Relaxed structures: MnB

Films of MnB with (001) faces were cut to different thicknesses. Each has the bulk's composition, and bare surfaces. The in-plane lattice was held at the bulk's, and all atoms relaxed.

The (001) surface of MnB (Cmcm), 4.4 Å film, spin-polarized, relaxed in r2SCAN:
6
Lattice="4.0912 -0.0114 0 -1.0722 2.7725 0 0 0 15.9361" pbc="T T F"
Mn 2.012 2.372 6.481
B -0.045 1.576 6.558
Mn 1.012 0.392 7.968
B 3.055 1.181 7.968
B -0.045 1.576 9.378
Mn 2.012 2.372 9.455

The (001) surface of MnB (Cmcm), 4.4 Å film, spin-polarized, relaxed in PBEsol:
6
Lattice="4.0377 -0.0001 0 -1.0507 2.7169 0 0 0 15.9361" pbc="T T F"
Mn 1.999 2.335 6.522
B -0.041 1.546 6.556
Mn 1.01 0.391 7.968
B 2.997 1.159 7.968
B -0.041 1.546 9.38
Mn 1.999 2.335 9.414

The (001) surface of MnB (Cmcm), 4.4 Å film, spin-polarized, relaxed in r2SCAN+rVV10:
6
Lattice="4.0821 -0.0109 0 -1.0696 2.7656 0 0 0 15.9361" pbc="T T F"
Mn 2.007 2.366 6.48
B -0.044 1.573 6.555
Mn 1.011 0.391 7.968
B 3.048 1.179 7.968
B -0.044 1.573 9.381
Mn 2.007 2.366 9.456

The (001) surface of MnB (Cmcm), 8.8 Å film, spin-polarized, relaxed in r2SCAN:
12
Lattice="4.0912 -0.0114 0 -1.0722 2.7725 0 0 0 20.3402" pbc="T T F"
Mn 2.004 2.369 6.465
B -0.057 1.571 6.56
Mn 1.012 0.391 7.933
B 3.049 1.179 7.967
B -0.05 1.574 9.437
Mn 1.997 2.366 9.428
Mn 1.022 0.395 10.912
B 3.069 1.187 10.903
B -0.03 1.582 12.374
Mn 2.007 2.37 12.407
B 3.076 1.19 13.78
Mn 1.015 0.392 13.875

The (001) surface of MnB (Cmcm), 8.8 Å film, spin-polarized, relaxed in PBEsol:
12
Lattice="4.0377 -0.0001 0 -1.0507 2.7169 0 0 0 20.3402" pbc="T T F"
Mn 1.983 2.329 6.514
B -0.054 1.541 6.561
Mn 0.989 0.382 7.935
B 3.001 1.16 7.971
B -0.044 1.545 9.433
Mn 1.989 2.331 9.448
Mn 0.998 0.386 10.892
B 3.031 1.172 10.907
B -0.014 1.556 12.369
Mn 1.998 2.334 12.405
Mn 1.004 0.388 13.826
B 3.041 1.176 13.779

The (001) surface of MnB (Cmcm), 8.8 Å film, spin-polarized, relaxed in r2SCAN+rVV10:
12
Lattice="4.0821 -0.0109 0 -1.0696 2.7656 0 0 0 20.3402" pbc="T T F"
Mn 1.998 2.362 6.467
B -0.056 1.568 6.559
Mn 1.009 0.39 7.937
B 3.042 1.176 7.968
B -0.048 1.571 9.437
Mn 1.992 2.36 9.429
Mn 1.02 0.395 10.911
B 3.061 1.184 10.903
B -0.029 1.578 12.372
Mn 2.003 2.364 12.404
B 3.069 1.187 13.781
Mn 1.014 0.392 13.873

The (001) surface of MnB (Cmcm), 13.2 Å film, spin-polarized, relaxed in r2SCAN:
18
Lattice="4.0912 -0.0114 0 -1.0722 2.7725 0 0 0 24.7443" pbc="T T F"
Mn 2.009 2.371 6.462
B -0.053 1.573 6.551
Mn 1.016 0.393 7.919
B 3.055 1.181 7.958
B -0.045 1.576 9.429
Mn 1.998 2.366 9.418
Mn 1.028 0.398 10.895
B 3.073 1.188 10.9
B -0.043 1.577 12.372
Mn 1.996 2.366 12.372
Mn 1.028 0.398 13.849
B 3.073 1.188 13.844
B -0.045 1.576 15.315
Mn 1.998 2.366 15.326
Mn 1.016 0.393 16.826
B 3.055 1.181 16.786
B -0.053 1.573 18.193
Mn 2.009 2.371 18.282

The (001) surface of MnB (Cmcm), 13.2 Å film, spin-polarized, relaxed in PBEsol:
18
Lattice="4.0377 -0.0001 0 -1.0507 2.7169 0 0 0 24.7443" pbc="T T F"
Mn 1.989 2.331 6.516
B -0.047 1.543 6.56
Mn 0.995 0.385 7.938
B 3.007 1.163 7.972
B -0.037 1.547 9.436
Mn 1.994 2.333 9.447
Mn 1.006 0.389 10.903
B 3.034 1.173 10.907
B -0.031 1.55 12.372
Mn 1.995 2.333 12.372
Mn 1.006 0.389 13.842
B 3.034 1.173 13.837
B -0.037 1.547 15.308
Mn 1.994 2.333 15.297
Mn 0.995 0.385 16.806
B 3.007 1.163 16.772
B -0.047 1.543 18.184
Mn 1.989 2.331 18.228

The (001) surface of MnB (Cmcm), 13.2 Å film, spin-polarized, relaxed in r2SCAN+rVV10:
18
Lattice="4.0821 -0.0109 0 -1.0696 2.7656 0 0 0 24.7443" pbc="T T F"
Mn 2.003 2.364 6.466
B -0.052 1.569 6.553
Mn 1.014 0.392 7.926
B 3.047 1.179 7.962
B -0.043 1.573 9.432
Mn 1.994 2.361 9.422
Mn 1.026 0.397 10.897
B 3.065 1.185 10.902
B -0.041 1.574 12.372
Mn 1.992 2.36 12.372
Mn 1.026 0.397 13.847
B 3.065 1.185 13.842
B -0.043 1.573 15.312
Mn 1.994 2.361 15.322
Mn 1.014 0.392 16.819
B 3.047 1.179 16.782
B -0.052 1.569 18.191
Mn 2.003 2.364 18.278

The (001) surface of MnB (Cmcm), 17.6 Å film, spin-polarized, relaxed in r2SCAN:
24
Lattice="4.0912 -0.0114 0 -1.0722 2.7725 0 0 0 29.1484" pbc="T T F"
B -0.059 1.571 6.544
Mn 2.003 2.368 6.455
Mn 1.01 0.391 7.915
B 3.048 1.179 7.951
B -0.051 1.574 9.422
Mn 1.994 2.365 9.413
Mn 1.021 0.395 10.889
B 3.068 1.186 10.892
B -0.048 1.575 12.364
Mn 1.994 2.365 12.359
Mn 1.024 0.396 13.839
B 3.068 1.186 13.836
B -0.049 1.575 15.312
Mn 1.995 2.365 15.309
Mn 1.025 0.397 16.789
B 3.067 1.186 16.784
B -0.049 1.575 18.257
Mn 1.998 2.366 18.26
Mn 1.025 0.396 19.736
B 3.07 1.187 19.726
B -0.029 1.582 21.197
Mn 2.009 2.371 21.234
B 3.078 1.19 22.604
Mn 1.016 0.393 22.693

The (001) surface of MnB (Cmcm), 17.6 Å film, spin-polarized, relaxed in PBEsol:
24
Lattice="4.0377 -0.0001 0 -1.0507 2.7169 0 0 0 29.1484" pbc="T T F"
Mn 1.984 2.329 6.516
B -0.052 1.541 6.561
Mn 0.989 0.383 7.938
B 3.001 1.161 7.972
B -0.042 1.545 9.437
Mn 1.989 2.331 9.446
Mn 1 0.387 10.902
B 3.027 1.171 10.908
B -0.038 1.547 12.373
Mn 1.988 2.331 12.375
Mn 1 0.387 13.841
B 3.026 1.17 13.84
B -0.039 1.547 15.308
Mn 1.987 2.33 15.307
Mn 0.999 0.386 16.773
B 3.025 1.17 16.776
B -0.04 1.546 18.241
Mn 1.987 2.33 18.246
Mn 0.998 0.386 19.703
B 3.029 1.172 19.712
B -0.014 1.556 21.176
Mn 1.998 2.334 21.21
Mn 1.003 0.388 22.632
B 3.039 1.175 22.588

The (001) surface of MnB (Cmcm), 17.6 Å film, spin-polarized, relaxed in r2SCAN+rVV10:
24
Lattice="4.0821 -0.0109 0 -1.0696 2.7656 0 0 0 29.1484" pbc="T T F"
B -0.058 1.567 6.549
Mn 1.997 2.362 6.463
Mn 1.009 0.39 7.925
B 3.042 1.176 7.958
B -0.048 1.571 9.428
Mn 1.99 2.359 9.42
Mn 1.019 0.394 10.894
B 3.059 1.183 10.896
B -0.047 1.572 12.367
Mn 1.989 2.359 12.362
Mn 1.022 0.395 13.839
B 3.059 1.183 13.837
B -0.046 1.572 15.311
Mn 1.991 2.359 15.309
Mn 1.023 0.396 16.786
B 3.059 1.183 16.781
B -0.047 1.572 18.252
Mn 1.993 2.36 18.254
Mn 1.023 0.396 19.729
B 3.061 1.184 19.72
B -0.029 1.578 21.19
Mn 2.004 2.365 21.224
B 3.07 1.187 22.599
Mn 1.015 0.393 22.685
